Relaxed surfaces of Pd7Sn3Mn2 (P-3m1)

Miller indices refer to the conventional cell with roughly a = 4.5 Å, c = 11.1 Å. A slab's termination, or an adsorbate's site, needn't be the most stable one. Unless it was free, the lattice is the bulk crystal's, which may come from another functional.

A (0001) slab (4 Mn, 14 Pd and 6 Sn atoms, net moment 18.2 μB), relaxed in r2SCAN:
24
Lattice="4.5044 0 0 0 7.8019 0 0 0 25.3687" pbc="T T F"
Pd 0 0.011 7.474
Pd 2.252 6.429 8.275
Pd 0 2.633 8.368
Sn 2.252 1.247 8.739
Sn 0 5.223 8.869
Pd 2.252 3.866 9.812
Pd 0 7.801 10.145
Mn 0 2.611 10.925
Mn 2.252 6.479 10.882
Pd 2.252 1.3 11.612
Pd 0 5.204 11.68
Sn 2.252 3.883 12.582
Sn 0 0.018 12.787
Pd 2.252 6.499 13.689
Pd 0 2.601 13.756
Mn 2.252 1.29 14.444
Mn 0 5.224 14.486
Pd 2.252 3.902 15.223
Pd 0 0.035 15.556
Sn 2.252 6.48 16.499
Sn 0 2.654 16.63
Pd 2.252 1.268 17
Pd 0 5.274 17.093
Pd 2.252 3.89 17.895

A (0001) slab (2 Mn, 7 Pd and 3 Sn atoms, net moment 9.2 μB), relaxed in r2SCAN with the first 5 atoms held:
12
Lattice="4.5044 0 0 -2.2522 3.9009 0 0 0 24.2916" pbc="T T F"
Pd 0 0 9.98
Mn 0 2.601 10.886
Pd 2.252 1.3 11.68
Sn 0 0 12.684
Pd 0 2.601 13.689
Pd 0 0 7.316
Pd 0 2.601 8.273
Sn 2.252 1.3 8.687
Mn 2.252 1.3 14.417
Pd 0 0 15.499
Sn 0 2.601 16.478
Pd 2.252 1.3 16.947

A (11-20) slab (10 Mn, 35 Pd and 15 Sn atoms, net moment 45.5 μB), relaxed in r2SCAN:
60
Lattice="7.8019 0 0 0 11.0887 0 0 0 23.2888" pbc="T T F"
Sn 1.394 1.76 7.031
Sn 3.901 5.544 6.971
Sn 6.408 9.328 7.031
Mn 6.508 3.706 7.121
Mn 1.294 7.383 7.121
Pd 3.901 0 7.295
Pd 6.642 0.971 7.295
Pd 3.866 2.882 7.266
Pd 1.334 4.561 7.257
Pd 6.467 6.528 7.257
Pd 3.936 8.207 7.266
Pd 1.16 10.118 7.295
Sn 5.15 1.736 9.331
Sn 2.652 9.352 9.331
Pd 2.53 1.102 9.427
Pd 7.782 2.826 9.357
Mn 2.592 3.75 9.419
Pd 5.182 4.574 9.366
Sn 0 5.544 9.376
Pd 2.62 6.515 9.366
Mn 5.21 7.338 9.419
Pd 0.019 8.263 9.357
Pd 5.272 9.987 9.427
Pd 0 0 9.641
Pd 3.901 0 11.644
Pd 6.358 1.223 11.644
Sn 1.222 1.707 11.644
Pd 3.887 2.835 11.644
Mn 6.473 3.798 11.644
Pd 1.27 4.52 11.644
Sn 3.901 5.544 11.644
Pd 6.532 6.568 11.644
Mn 1.329 7.29 11.644
Pd 3.914 8.254 11.644
Sn 6.579 9.382 11.644
Pd 1.444 9.866 11.644
Pd 0 0 13.647
Pd 2.53 1.102 13.862
Pd 7.782 2.826 13.932
Mn 2.592 3.75 13.869
Pd 5.182 4.574 13.923
Sn 0 5.544 13.913
Pd 2.62 6.515 13.923
Mn 5.21 7.338 13.869
Pd 0.019 8.263 13.932
Pd 5.272 9.987 13.862
Sn 5.15 1.736 13.958
Sn 2.652 9.352 13.958
Pd 3.901 0 15.993
Pd 6.642 0.971 15.994
Pd 3.866 2.882 16.023
Pd 1.334 4.561 16.032
Pd 6.467 6.528 16.032
Pd 3.936 8.207 16.023
Pd 1.16 10.118 15.994
Mn 6.508 3.706 16.168
Mn 1.294 7.383 16.168
Sn 1.394 1.76 16.258
Sn 3.901 5.544 16.318
Sn 6.408 9.328 16.258

A (01-14) slab (10 Mn, 35 Pd and 15 Sn atoms, net moment 45.8 μB), relaxed in r2SCAN:
60
Lattice="4.5044 0 0 0 19.1425 0 0 0 23.5682" pbc="T T F"
Sn 0 9.547 7.13
Sn 0 3.127 7.204
Mn 0 6.387 7.173
Sn 0 15.997 7.174
Pd 2.252 1.727 7.328
Mn 0 12.741 7.287
Pd 0 0.03 7.401
Pd 2.252 4.788 7.37
Pd 2.252 7.962 7.422
Pd 2.252 11.085 7.382
Pd 2.252 14.407 7.413
Pd 2.252 17.423 7.419
Sn 2.252 0.069 9.404
Pd 0 4.838 9.351
Pd 0 8.009 9.449
Mn 2.252 9.565 9.528
Sn 2.252 12.742 9.483
Pd 0 14.362 9.511
Sn 2.252 6.283 9.578
Pd 0 11.07 9.561
Mn 2.252 15.932 9.588
Pd 0 17.492 9.612
Pd 0 1.59 9.658
Pd 2.252 3.222 9.677
Pd 2.252 7.974 11.615
Sn 0 3.273 11.712
Pd 2.252 11.229 11.716
Mn 0 12.73 11.749
Pd 2.252 17.611 11.725
Pd 0 6.36 11.784
Pd 2.252 14.251 11.844
Sn 0 15.931 11.784
Mn 0 19.131 11.819
Pd 2.252 1.49 11.853
Sn 0 9.446 11.856
Pd 2.252 4.745 11.953
Pd 2.252 9.497 13.891
Pd 0 11.129 13.91
Pd 0 1.649 14.007
Mn 2.252 3.154 14.04
Sn 2.252 6.436 13.99
Pd 0 14.369 13.956
Mn 2.252 15.929 13.98
Pd 0 4.71 14.119
Pd 0 17.5 14.058
Sn 2.252 19.12 14.085
Pd 0 7.881 14.218
Sn 2.252 12.65 14.164
Pd 2.252 4.757 16.146
Pd 2.252 14.438 16.149
Pd 2.252 1.635 16.187
Pd 2.252 7.931 16.198
Pd 2.252 10.992 16.24
Pd 0 12.689 16.168
Pd 2.252 17.455 16.155
Mn 0 19.12 16.281
Sn 0 3.172 16.439
Mn 0 6.333 16.395
Sn 0 9.593 16.364
Sn 0 15.865 16.394

A (01-13) slab (16 Mn, 56 Pd and 24 Sn atoms, net moment 73.6 μB), relaxed in r2SCAN:
96
Lattice="4.5044 0 0 0 32.2437 0 0 0 25.0123" pbc="T T F"
Pd 2.252 1.836 7.343
Pd 0 0.213 7.351
Sn 0 3.166 7.528
Pd 0 17.943 7.607
Sn 2.252 19.369 7.621
Pd 2.252 4.787 7.946
Pd 0 20.945 7.991
Mn 2.252 22.536 7.976
Mn 0 6.387 8.064
Sn 2.252 25.644 8.321
Sn 0 9.468 8.44
Pd 0 24.059 8.435
Pd 2.252 7.902 8.533
Pd 0 27.121 8.812
Pd 2.252 10.942 8.885
Mn 2.252 28.728 8.863
Mn 0 12.52 8.95
Sn 2.252 31.91 8.972
Sn 0 15.686 9.093
Pd 0 30.281 9.237
Pd 2.252 14.084 9.257
Pd 2.252 17.189 9.421
Pd 0 1.103 9.836
Pd 2.252 2.78 9.907
Pd 0 4.446 9.902
Pd 0 18.998 10.031
Pd 2.252 20.721 9.975
Sn 2.252 5.881 10.343
Sn 0 22.128 10.365
Pd 2.252 23.841 10.445
Pd 0 7.677 10.576
Mn 0 25.351 10.765
Mn 2.252 9.178 10.871
Pd 2.252 26.837 10.941
Pd 0 10.652 11.09
Sn 2.252 12.274 11.219
Sn 0 28.452 11.175
Pd 2.252 30.06 11.238
Pd 0 13.851 11.34
Mn 2.252 15.422 11.544
Pd 0 16.853 11.7
Mn 0 31.496 11.678
Pd 2.252 0.749 11.801
Sn 2.252 18.659 11.815
Sn 0 2.536 12.009
Pd 2.252 3.953 12.373
Pd 0 20.226 12.423
Pd 0 5.575 12.479
Pd 2.252 21.873 12.533
Pd 2.252 7.222 12.59
Pd 0 23.495 12.639
Sn 2.252 24.913 13.004
Sn 0 8.79 13.197
Pd 0 26.7 13.211
Pd 2.252 10.595 13.312
Mn 2.252 28.196 13.334
Mn 0 12.027 13.468
Pd 2.252 13.597 13.673
Sn 0 15.174 13.793
Pd 0 29.633 13.774
Sn 2.252 31.24 13.837
Pd 2.252 16.796 13.922
Pd 0 0.611 14.071
Mn 0 18.27 14.141
Mn 2.252 2.098 14.247
Pd 2.252 19.772 14.436
Pd 0 3.608 14.567
Sn 2.252 5.321 14.647
Sn 0 21.568 14.669
Pd 0 6.728 15.037
Pd 2.252 8.45 14.982
Pd 2.252 23.003 15.111
Pd 0 24.669 15.105
Pd 2.252 26.345 15.176
Pd 0 10.259 15.591
Pd 0 13.364 15.755
Pd 2.252 29.411 15.776
Sn 2.252 11.762 15.919
Sn 0 27.782 16.041
Mn 2.252 14.929 16.062
Pd 0 16.507 16.127
Mn 0 30.964 16.149
Pd 2.252 0.328 16.201
Pd 0 19.547 16.479
Pd 2.252 3.389 16.577
Sn 2.252 17.981 16.573
Sn 0 1.805 16.691
Mn 2.252 21.062 16.949
Mn 0 4.912 17.036
Pd 2.252 6.503 17.021
Pd 0 22.662 17.066
Sn 0 8.08 17.392
Pd 2.252 9.506 17.405
Sn 2.252 24.283 17.485
Pd 0 25.612 17.67
Pd 2.252 27.236 17.661

A (11-21) slab (10 Mn, 35 Pd and 15 Sn atoms, net moment 45.6 μB), relaxed in r2SCAN with the first 22 atoms held:
60
Lattice="7.8019 0 0 3.9009 11.3151 0 0 0 25.0956" pbc="T T F"
Sn 6.502 8.719 10.644
Pd 9.102 9.363 10.775
Pd 3.901 10.418 10.989
Pd 2.601 0.159 11.203
Sn 5.201 0.803 11.334
Pd 7.802 1.887 11.554
Mn 2.601 2.774 11.735
Pd 5.201 3.552 11.893
Sn 7.802 4.537 12.093
Pd 2.601 5.521 12.292
Mn 5.201 6.3 12.451
Pd 7.802 7.187 12.631
Sn 10.402 8.271 12.851
Pd 5.201 8.915 12.982
Pd 7.802 9.97 13.196
Pd 10.402 11.026 13.411
Sn 1.3 0.355 13.541
Pd 3.901 1.438 13.761
Mn 6.502 2.326 13.942
Pd 1.3 3.104 14.1
Sn 3.901 4.089 14.3
Pd 6.502 5.073 14.5
Pd 7.83 2.842 7.436
Mn 2.574 3.726 7.452
Sn 7.764 5.499 7.515
Pd 5.195 4.486 7.686
Pd 2.526 6.416 8.009
Mn 5.181 7.153 8.008
Sn 10.284 9.205 8.347
Pd 7.78 8.038 8.362
Pd 5.133 9.728 8.609
Pd 7.785 10.832 8.836
Sn 1.427 1.127 8.942
Pd 6.546 0.577 8.997
Pd 3.896 2.3 9.351
Mn 6.473 3.175 9.567
Pd 9.069 4.024 9.747
Sn 3.874 4.981 9.906
Pd 6.505 5.936 10.102
Mn 9.078 6.741 10.272
Pd 3.882 7.654 10.392
Mn 9.087 5.893 14.636
Pd 3.9 6.759 14.855
Sn 6.555 7.898 15.07
Pd 9.243 8.527 15.221
Pd 4.044 9.588 15.315
Pd 6.619 10.769 15.552
Sn 9.191 11.292 15.903
Pd 7.847 1.001 16.029
Mn 2.616 1.949 16.237
Pd 5.25 2.694 16.185
Sn 7.793 3.608 16.634
Pd 2.523 4.613 16.559
Mn 5.156 5.285 16.883
Pd 7.731 6.282 16.902
Pd 5.061 7.833 17.293
Sn 10.254 7.168 17.411
Pd 7.637 9.072 17.42
Pd 10.451 9.767 17.65
Sn 5.221 10.472 17.775

A (01-12) slab (8 Mn, 28 Pd and 12 Sn atoms, net moment 36.4 μB), relaxed in r2SCAN:
48
Lattice="4.5044 0 0 0 13.5583 0 0 0 26.9634" pbc="T T F"
Pd 0 7.04 7.414
Sn 2.252 8.52 7.638
Mn 0 1.546 7.841
Pd 0 9.767 8.344
Pd 2.252 2.972 8.367
Sn 0 4.577 8.503
Pd 2.252 11.307 8.823
Pd 2.252 6.061 9.075
Pd 0 12.845 9.202
Sn 2.252 0.582 9.623
Mn 0 7.537 9.876
Pd 0 2.398 10.3
Pd 2.252 8.994 10.42
Mn 2.252 3.861 10.781
Sn 0 10.628 10.836
Pd 0 5.18 11.351
Pd 2.252 11.978 11.497
Sn 2.252 6.736 11.811
Pd 0 0.041 12.005
Pd 2.252 1.626 12.131
Pd 0 8.347 12.473
Sn 0 2.83 13.024
Mn 2.252 9.782 13.035
Pd 2.252 4.557 13.429
Pd 0 11.246 13.535
Mn 0 6.021 13.929
Sn 2.252 12.973 13.94
Pd 2.252 7.456 14.49
Pd 0 0.619 14.832
Pd 2.252 2.204 14.959
Sn 0 9.067 15.153
Pd 0 3.825 15.467
Pd 2.252 10.623 15.613
Sn 2.252 5.175 16.127
Mn 0 11.942 16.182
Pd 0 6.809 16.544
Pd 2.252 13.405 16.664
Mn 2.252 8.266 17.088
Sn 0 1.662 17.341
Pd 2.252 2.958 17.761
Pd 0 9.742 17.888
Pd 0 4.496 18.14
Sn 2.252 11.226 18.461
Pd 2.252 6.036 18.619
Pd 0 12.831 18.597
Mn 2.252 0.699 19.123
Sn 0 7.283 19.325
Pd 2.252 8.763 19.549
